Relaxed point defects in InMgPO5 (Pnma)

Each is one defect in a periodic cell, named by the atoms that it adds and removes. Nearby atoms may have rearranged, and its site needn't be the most stable one. Unless it was free, the lattice is the bulk crystal's, which may come from another functional.

One interstitial H atom (HIn8Mg8O40P8, charge +1), loosely relaxed in r2SCAN+rVV10:
65
Lattice="-7.3683 -6.5228 0 7.3683 -6.5228 0 0 -6.5228 7.9737" pbc="T T T"
O 1.457 -11.366 0.309
O -3.397 -4.892 0.3
O 1.457 -4.943 0.309
O 3.972 -4.893 0.3
O 1.059 -8.155 0.633
O 0.713 -1.633 1.123
P 2.761 -11.392 1.181
P 2.762 -4.916 1.181
Mg -4.698 -8.155 1.557
Mg 2.923 -8.154 1.621
O -0.954 -12.614 1.901
O -0.954 -3.696 1.902
O -0.877 -10.064 1.955
O -0.876 -6.246 1.955
O -4.703 -10.174 2.06
O 2.734 -10.137 2.086
O 2.735 -6.173 2.085
O -4.704 -6.136 2.059
Mg 6.43 -8.155 2.441
Mg -1.182 -8.154 2.604
P -0.883 -11.375 2.817
P -0.883 -4.935 2.817
O -3.071 -8.155 2.923
O 4.486 -8.155 2.93
O -2.215 -11.357 3.635
O -2.216 -4.954 3.634
O 0.301 -11.419 3.723
O 0.3 -4.892 3.724
In -3.627 -13.04 4.026
In 3.578 -13.03 4.002
In -3.789 -9.803 4.003
In 3.743 -9.793 4.026
O -0.25 -8.155 4.249
O -0.394 -14.678 4.276
O -5.253 -8.155 4.276
O 2.256 -8.155 4.306
P 0.819 -14.678 5.145
O -4.427 -11.439 5.114
O 2.942 -11.393 5.114
P 0.939 -8.155 5.156
Mg -6.411 -11.438 5.519
Mg 0.957 -11.394 5.519
O 4.608 -13.423 5.898
O -2.758 -9.41 5.897
O 0.904 -15.939 6.038
O -2.693 -13.416 5.991
O 0.904 -13.417 6.037
O 0.988 -9.411 6.047
O 4.676 -9.416 5.991
O 0.989 -6.898 6.047
Mg -2.76 -11.386 6.466
Mg 4.608 -11.446 6.466
O 6.594 -11.478 6.844
O -0.774 -11.355 6.843
P -2.773 -8.155 6.783
P -2.804 -14.678 6.873
O -1.469 -8.155 7.635
O -4.022 -14.678 7.733
O 3.413 -14.679 7.719
O -1.509 -14.677 7.795
In -0.131 -16.373 7.927
H 1.714 -14.68 7.854
In -0.129 -12.982 7.927
In -7.342 -13.06 7.97
In 0.025 -9.774 7.97

One interstitial H atom (HIn8Mg8O40P8, charge -1), loosely relaxed in r2SCAN+rVV10:
65
Lattice="-7.3683 -6.5228 0 7.3683 -6.5228 0 0 -6.5228 7.9737" pbc="T T T"
In -0.063 -6.546 0.007
In -0.062 -3.241 0.007
In 0.029 -12.929 0.162
In 0.048 -9.907 0.162
O 3.92 -4.889 0.156
O -2.99 -4.886 0.318
O 1.423 -4.893 0.331
P -4.375 -4.883 0.91
O 0.696 -8.175 1.146
P 2.773 -4.891 1.113
O 0.692 -1.612 1.147
H 0.439 -11.443 1.257
Mg -4.669 -8.153 1.471
Mg 2.701 -8.148 1.476
O 2.765 -10.173 1.844
O -4.603 -6.125 1.832
O -4.616 -10.155 2.01
O -0.905 -6.156 1.999
O 2.755 -6.147 2.013
O -0.905 -3.63 1.999
O -1.271 -12.712 2.109
O -1.246 -10.123 2.094
Mg 6.352 -8.163 2.514
Mg -1.015 -8.148 2.513
P -1.005 -11.416 2.913
O 4.353 -8.192 2.875
O -3.015 -8.114 2.873
P -0.885 -4.893 2.89
O 0.284 -11.422 3.686
O 5.127 -11.415 3.679
O 0.263 -4.893 3.844
In 3.583 -13.017 3.9
O -2.194 -11.403 3.95
In 3.581 -9.809 3.907
In -3.711 -9.77 3.972
In 3.67 -6.53 3.97
O -0.349 -14.672 4.308
O -5.217 -8.153 4.301
O -0.344 -8.157 4.307
O 2.157 -8.145 4.309
O -4.451 -11.416 5.031
O 2.869 -11.415 5.008
P 0.858 -14.68 5.194
P 0.861 -8.146 5.198
Mg 0.915 -11.414 5.512
Mg -6.346 -11.415 5.657
O 4.614 -13.396 5.839
O 4.613 -9.431 5.839
O -2.748 -13.438 5.916
O -2.759 -9.387 5.918
O 0.929 -15.908 6.104
O 0.938 -13.4 6.058
O 0.94 -9.428 6.059
O 0.925 -6.92 6.111
Mg -2.679 -11.412 6.352
Mg 4.692 -11.413 6.361
P -2.789 -14.724 6.771
O -0.717 -11.415 6.846
P -2.793 -8.101 6.772
O -0.739 -17.934 6.871
O -1.479 -14.739 7.627
O -1.481 -8.091 7.626
O -3.989 -14.75 7.666
O 3.379 -14.589 7.669
O -5.369 -11.388 7.705

One interstitial H atom (HIn8Mg8O40P8, atomic moments summing to 0.6 μB), loosely relaxed in r2SCAN+rVV10:
65
Lattice="-7.3683 -6.5228 0 7.3683 -6.5228 0 0 -6.5228 7.9737" pbc="T T T"
In 0.006 -13.033 0.028
O 1.655 -11.41 0.042
In 0.01 -9.789 0.024
O -3.223 -4.886 0.242
O 3.959 -4.888 0.224
O 1.456 -4.89 0.28
P -4.488 -4.888 1.036
O 0.716 -8.16 1.105
P 2.77 -4.889 1.128
O 0.716 -1.617 1.107
Mg -4.658 -8.159 1.491
Mg 2.71 -8.143 1.492
O -1.087 -12.688 1.945
O 2.749 -10.162 1.943
O -1.067 -10.145 1.944
O -4.612 -6.14 1.939
H 0.788 -11.456 1.97
O -4.658 -10.153 2.02
O -0.943 -6.152 1.958
O 2.713 -6.148 2.019
O -0.942 -3.631 1.958
Mg 6.363 -8.16 2.464
Mg -1.003 -8.148 2.464
P -0.97 -11.416 2.823
P -0.892 -4.891 2.85
O 4.381 -8.161 2.868
O -2.985 -8.144 2.868
O -2.264 -11.41 3.706
O 5.153 -11.412 3.688
O 0.202 -11.422 3.773
O 0.29 -4.891 3.765
In 3.648 -13.038 3.945
In 3.644 -9.788 3.946
In -3.734 -9.775 3.969
In 3.638 -6.527 3.968
O -0.342 -14.655 4.26
O -0.341 -8.172 4.261
O 2.164 -8.158 4.277
O -5.205 -8.142 4.275
O 2.904 -11.414 5.033
P 0.861 -14.667 5.147
O -4.442 -11.413 5.075
P 0.862 -8.158 5.148
Mg -6.385 -11.415 5.571
Mg 0.955 -11.414 5.552
O -2.738 -13.426 5.886
O 4.621 -13.404 5.886
O -2.738 -9.399 5.886
O 4.622 -9.422 5.884
O 0.922 -15.925 6.034
O 0.938 -13.414 6.045
O 0.939 -9.413 6.044
O 0.92 -6.902 6.038
Mg -2.691 -11.413 6.362
Mg 4.656 -11.413 6.409
P -2.8 -14.686 6.776
P -2.801 -8.141 6.777
O -0.745 -17.935 6.926
O -0.741 -11.413 6.86
O -1.494 -14.686 7.64
O -1.494 -8.14 7.641
O -4.003 -14.682 7.666
O 3.366 -14.668 7.667
In -0.039 -13.045 7.972
In -0.037 -9.78 7.971
